Relaxed structures: In0.5625Al0.0625Ga0.375As/In0.1875Al0.8125As0.75Sb0.25 on InP(001)

Each layer is strained to the substrate's lattice, and an alloy is one quasirandom cell.

A superlattice of the two layers (Al21As42Ga7In20Sb6), relaxed in r2SCAN:
96
Lattice="8.3226 0 0 0 8.3226 0 0 0 35.2249" pbc="T T T"
In 0.01 4.188 0.68
In 8.296 8.282 0.692
Al 4.159 4.284 0.781
In 4.19 8.184 0.79
As 6.175 4.129 2.192
As 2.158 4.222 2.159
As 2.053 8.275 2.278
As 6.271 0.055 2.365
In 2.097 2.131 3.718
Ga 6.231 2.151 3.688
In 2.067 6.198 3.835
In 6.26 6.189 3.808
As 4.278 2.182 5.185
As 8.214 2.194 5.168
As 4.171 6.148 5.358
As 8.317 6.145 5.391
In 4.205 0.052 6.715
In 8.281 0.069 6.738
Ga 4.203 4.116 6.712
Ga 8.286 4.106 6.725
As 2.088 4.047 8.031
As 6.24 4.148 8.143
As 2.098 0.111 8.229
As 6.226 0.003 8.34
Ga 2.105 2.139 9.574
Ga 6.23 2.129 9.585
In 2.106 6.184 9.587
Ga 6.231 6.188 9.593
As 0.004 2.115 10.881
As 4.17 2.202 10.961
As 8.218 6.228 11.006
As 4.281 6.132 11.087
In 4.198 0.053 12.473
In 8.281 0.058 12.487
Al 4.213 4.117 12.498
In 8.268 4.121 12.528
As 2.189 4.141 13.863
As 2.083 0.021 13.986
As 6.13 4.028 14.047
As 6.232 0.141 14.112
In 2.117 6.196 15.447
In 2.099 2.131 15.519
In 6.207 6.232 15.475
Ga 6.215 2.101 15.594
As 8.249 2.124 17.023
As 0.012 6.208 16.974
As 4.225 2.11 17.076
As 4.149 6.229 17.071
Al 0.067 8.29 18.274
Al 4.178 4.189 18.449
Al 8.3 4.209 18.396
Al 4.081 8.316 18.362
As 2.056 4.265 19.733
As 2.044 8.215 19.724
As 6.262 4.279 19.809
Sb 6.267 8.234 19.809
In 2.004 2.077 21.166
Al 2.061 6.233 21.23
In 6.351 2.178 21.356
Al 6.252 6.153 21.391
As 0.044 6.221 22.712
As 4.112 6.22 22.687
As 0.089 2.088 22.93
Sb 4.106 2.083 22.913
Al 0.103 4.208 24.179
Al 4.067 8.15 24.236
Al 0.088 8.264 24.162
Al 4.052 4.317 24.255
As 2.055 4.294 25.641
As 2.057 8.19 25.636
Sb 6.257 4.18 25.712
Sb 6.256 8.297 25.71
In 2.078 2.092 27.082
Al 2.057 6.231 27.116
Al 6.24 2.076 27.307
Al 6.258 6.241 27.31
As 4.1 6.225 28.536
As 0.057 6.231 28.562
As 4.186 2.096 28.679
As 8.292 2.089 28.692
Al 0.103 8.264 29.949
Al 4.048 8.274 29.923
Al 0.018 4.22 29.996
Al 4.14 4.213 29.996
As 6.245 4.304 31.324
As 2.074 4.274 31.365
As 2.087 8.184 31.391
Sb 6.226 8.196 31.376
In 2.039 2.076 32.79
In 6.3 2.189 32.844
Al 2.095 6.209 32.905
Al 6.223 6.125 32.972
As 0.005 6.226 34.262
As 0.022 2.076 34.409
As 4.156 6.121 34.363
Sb 4.151 2.161 34.526
